Relaxed crystal structures

Nd4PdO7 (P-1), relaxed in r2SCAN:
{"group": "P-1", "cell": {"a": 6.974, "b": 7.304, "c": 7.949, "alpha": 69.53, "beta": 71.88, "gamma": 84}, "sites": [["Nd", "2i", 0.2099, 0.6052, 0.269], ["Nd", "2i", 0.2075, 0.6282, 0.7855], ["Nd", "2i", 0.3324, 0.172, 0.6217], ["Nd", "2i", 0.3623, 0.1422, 0.1446], ["Pd", "1a", 0, 0, 0], ["Pd", "1b", 0, 0, 0.5], ["O", "2i", 0.0502, 0.9354, 0.2576], ["O", "2i", 0.1528, 0.4163, 0.0959], ["O", "2i", 0.1554, 0.4599, 0.5998], ["O", "2i", 0.2605, 0.8601, 0.9187], ["O", "2i", 0.2926, 0.9266, 0.4925], ["O", "2i", 0.439, 0.3397, 0.2984], ["O", "2i", 0.4911, 0.2117, 0.8242]]}

Nd2PtO4 (Cmce), relaxed in r2SCAN:
{"group": "Cmce", "cell": {"a": 12.781, "b": 5.661, "c": 5.657}, "sites": [["Nd", "8d", 0.3437, 0, 0], ["Pt", "4a", 0, 0, 0], ["O", "8e", 0.25, 0.2412, 0.25], ["O", "8f", 0, 0.1869, 0.6868]]}

Nd2PtO4 (I4/mmm), relaxed in r2SCAN:
{"group": "I4/mmm", "cell": {"a": 4.029, "c": 12.352}, "sites": [["Nd", "4e", 0, 0, 0.3468], ["Pt", "2a", 0, 0, 0], ["O", "4c", 0, 0.5, 0], ["O", "4d", 0, 0.5, 0.25]]}

Nd2MgZrO6 (P21/c), relaxed in r2SCAN:
{"group": "P2_1/c", "cell": {"a": 5.568, "b": 5.781, "c": 9.711, "beta": 124.49}, "sites": [["Nd", "4e", 0.2328, 0.0556, 0.7487], ["Mg", "2a", 0, 0, 0], ["Zr", "2d", 0.5, 0, 0.5], ["O", "4e", 0.1443, 0.1997, 0.445], ["O", "4e", 0.2426, 0.7023, 0.4421], ["O", "4e", 0.3573, 0.0385, 0.25]]}

Na2Nd2PtO6 (C2), relaxed in r2SCAN:
{"group": "C2", "cell": {"a": 9.359, "b": 9.222, "c": 6.615, "beta": 91.68}, "sites": [["Na", "2a", 0, 0, 0], ["Na", "2b", 0, 0.4893, 0.5], ["Na", "4c", 0.1745, 0.3169, 0.1447], ["Nd", "2a", 0, 0.623, 0], ["Nd", "2b", 0, 0.8574, 0.5], ["Nd", "4c", 0.1784, 0.1816, 0.6476], ["Pt", "4c", 0.2459, 0.9987, 0.2442], ["O", "4c", 0.0595, 0.1013, 0.3159], ["O", "4c", 0.072, 0.3922, 0.8092], ["O", "4c", 0.122, 0.8181, 0.1862], ["O", "4c", 0.1305, 0.6702, 0.675], ["O", "4c", 0.2412, 0.0625, 0.948], ["O", "4c", 0.2456, 0.4315, 0.4661]]}

SrNd2Al2O7 (I4/mmm), relaxed in r2SCAN:
{"group": "I4/mmm", "cell": {"a": 3.724, "c": 20.208}, "sites": [["Sr", "2a", 0, 0, 0], ["Nd", "4e", 0, 0, 0.1806], ["Al", "4e", 0, 0, 0.4084], ["O", "2b", 0, 0, 0.5], ["O", "4e", 0, 0, 0.2984], ["O", "8g", 0, 0.5, 0.1013]]}

Nd2PdO4 (Cmce), relaxed in r2SCAN:
{"group": "Cmce", "cell": {"a": 12.577, "b": 5.677, "c": 5.674}, "sites": [["Nd", "8d", 0.3454, 0, 0], ["Pd", "4a", 0, 0, 0], ["O", "8e", 0.25, 0.2406, 0.25], ["O", "8f", 0, 0.1948, 0.6948]]}

Nd2PdO4 (I4/mmm), relaxed in r2SCAN:
{"group": "I4/mmm", "cell": {"a": 4.027, "c": 12.241}, "sites": [["Nd", "4e", 0, 0, 0.3483], ["Pd", "2a", 0, 0, 0], ["O", "4c", 0, 0.5, 0], ["O", "4d", 0, 0.5, 0.25]]}
